Relaxed surfaces of O9Ni8 (R-3m)

Miller indices refer to the conventional cell with roughly a = 3.0 Å, c = 62.0 Å. A slab's termination, or an adsorbate's site, needn't be the most stable one. Unless it was free, the lattice is the bulk crystal's, which may come from another functional.

A (0001) slab (8 Ni and 9 O atoms), relaxed in r2SCAN+rVV10+U:
17
Lattice="2.9753 0 0 -1.4876 2.5766 0 0 0 32.7224" pbc="T T F"
O 0 0 7.163
Ni 0 1.718 7.9
O 1.488 0.859 9.241
Ni 0 0 10.393
O 0 1.718 11.589
Ni 1.488 0.859 12.781
O 0 0 13.975
Ni 0 1.718 15.168
O 1.488 0.859 16.361
Ni 0 0 17.555
O 0 1.718 18.748
Ni 1.488 0.859 19.941
O 0 0 21.133
Ni 0 1.718 22.33
O 1.488 0.859 23.481
Ni 0 0 24.822
O 0 1.718 25.559

A (1 0 -1 16) slab (40 Ni and 45 O atoms), relaxed in r2SCAN+rVV10+U:
85
Lattice="2.9753 0 0 0 24.4275 0 0 0 23.3185" pbc="T T F"
O 0 1.251 6.814
Ni 1.488 2.529 7.124
O 0 4.06 7.201
Ni 1.488 5.513 7.3
O 0 6.994 7.353
Ni 1.488 8.443 7.421
O 0 9.913 7.436
Ni 1.488 11.366 7.479
O 0 12.835 7.476
Ni 1.488 14.292 7.512
O 0 15.762 7.505
Ni 1.488 17.22 7.542
O 0 18.69 7.535
O 0 -0.001 7.6
Ni 1.488 20.143 7.57
O 0 21.616 7.552
Ni 1.488 23.061 7.552
O 1.488 2.676 9.084
Ni 0 3.995 9.27
O 1.488 5.487 9.364
Ni 0 6.948 9.42
O 1.488 8.418 9.484
Ni 0 9.878 9.503
O 1.488 11.349 9.537
Ni 0 12.814 9.542
Ni 0 0.148 9.639
O 1.488 14.284 9.567
Ni 0 15.749 9.572
O 1.488 17.219 9.595
Ni 0 18.685 9.602
O 1.488 20.159 9.621
Ni 0 21.626 9.627
O 1.488 23.103 9.624
O 1.488 1.452 9.859
O 0 4.127 11.264
Ni 1.488 5.442 11.466
O 0 6.928 11.536
Ni 1.488 8.381 11.572
O 0 9.851 11.604
Ni 1.488 11.321 11.613
O 0 12.792 11.631
Ni 1.488 14.261 11.644
O 0 15.73 11.659
Ni 1.488 17.2 11.674
O 0 18.669 11.687
Ni 1.488 20.14 11.704
O 0 21.61 11.713
Ni 1.488 23.08 11.745
O 0 0.106 11.781
Ni 1.488 1.591 11.851
O 0 2.906 12.052
O 1.488 5.582 13.458
Ni 0 6.885 13.678
O 1.488 8.358 13.693
Ni 0 9.835 13.69
O 1.488 11.302 13.696
Ni 0 12.776 13.715
O 1.488 14.242 13.723
Ni 0 15.712 13.746
O 1.488 17.177 13.751
Ni 0 18.647 13.776
O 1.488 20.112 13.781
Ni 0 21.583 13.814
O 1.488 23.043 13.833
Ni 0 0.086 13.897
O 1.488 1.547 13.953
Ni 0 3.038 14.047
O 1.488 4.358 14.232
O 0 7.034 15.716
Ni 1.488 11.317 15.748
Ni 1.488 8.4 15.765
O 0 9.845 15.766
O 0 12.771 15.783
Ni 1.488 14.241 15.775
O 0 15.699 15.812
Ni 1.488 17.168 15.805
O 0 18.626 15.842
Ni 1.488 20.095 15.839
O 0 21.548 15.881
Ni 1.488 23.019 15.897
O 0 0.04 15.964
Ni 1.488 1.521 16.017
O 0 2.973 16.116
Ni 1.488 4.504 16.193
O 0 5.783 16.503
